Relaxed surfaces of MoAs2S (P-1)

Miller indices refer to the conventional cell with roughly a = 6.2 Å, b = 6.3 Å, c = 8.3 Å, alpha = 100.9°, beta = 92.6°, gamma = 90.0°. A slab's termination, or an adsorbate's site, needn't be the most stable one. Unless it was free, the lattice is the bulk crystal's, which may come from another functional.

A (001) slab (16 As, 8 Mo and 8 S atoms), relaxed in r2SCAN+rVV10:
32
Lattice="6.308 0 0 0.0027 6.243 0 0 0 30.0332" pbc="T T F"
As 0.335 3.948 7.272
As 4.398 3.977 7.272
S 2.36 0.896 9.175
S 5.53 0.876 9.205
As 0.75 3.922 9.683
As 3.99 3.924 9.684
Mo 0.796 1.537 10.838
Mo 3.939 1.536 10.814
Mo 2.361 5.55 10.976
Mo 5.528 5.561 11.022
As 2.382 3.17 12.157
As 5.499 3.165 12.165
S 0.806 6.206 12.645
S 3.929 6.209 12.627
As 2.672 2.616 14.543
As 5.182 2.578 14.544
As 2.707 4.916 15.489
As 5.217 4.878 15.49
S 0.775 1.288 17.388
S 3.959 1.285 17.406
As 2.39 4.329 17.868
As 5.506 4.324 17.877
Mo 2.36 1.933 19.011
Mo 5.528 1.944 19.057
Mo 0.785 5.957 19.196
Mo 3.949 5.958 19.22
As 3.899 3.57 20.349
As 0.83 3.572 20.35
S 2.357 0.375 20.828
S 5.526 0.355 20.858
As 1.246 3.546 22.761
As 3.491 3.517 22.762

A (101) slab (24 As, 12 Mo and 12 S atoms), relaxed in r2SCAN+rVV10:
48
Lattice="6.308 0 0 -1.5739 10.5618 0 0 0 27.1643" pbc="T T F"
S 2.351 1.798 7.254
S 5.527 1.802 7.26
As 2.392 5.456 7.358
As 5.485 5.452 7.352
Mo 3.935 3.412 7.925
Mo 0.79 3.451 7.93
As -1.117 9.029 8.158
As 2.693 9.034 8.155
As 5.197 6.844 9.365
As 2.681 6.853 9.367
Mo 2.35 2.056 9.66
Mo 5.527 2.077 9.671
As 0.764 0 10.069
As 3.964 0.004 10.072
S 0.792 3.749 10.248
S 3.931 3.727 10.242
S 0.78 8.259 12.138
S 3.949 8.272 12.145
As 2.376 1.444 12.235
As 5.494 1.443 12.235
Mo 2.358 9.941 12.652
Mo -0.783 9.959 12.665
As 2.687 5.131 12.987
As 5.2 5.123 12.996
As 2.678 2.943 14.168
As 5.191 2.935 14.177
Mo 0.779 8.669 14.499
Mo 3.946 8.686 14.512
As -0.806 6.621 14.93
As 2.384 6.623 14.929
S -0.784 10.368 15.027
S 2.355 10.356 15.019
S 0.778 4.317 16.916
S 3.947 4.339 16.923
As 0.805 8.066 17.095
As 3.914 8.062 17.092
Mo -0.78 6.009 17.504
Mo 2.351 5.988 17.493
As 2.681 1.222 17.8
As 5.197 1.213 17.797
As 1.113 9.599 19.006
As 3.611 9.594 19.009
Mo 0.78 4.615 19.234
Mo 3.943 4.654 19.239
As 2.393 2.614 19.812
As 5.486 2.609 19.806
S -0.781 6.268 19.91
S 2.351 6.264 19.905
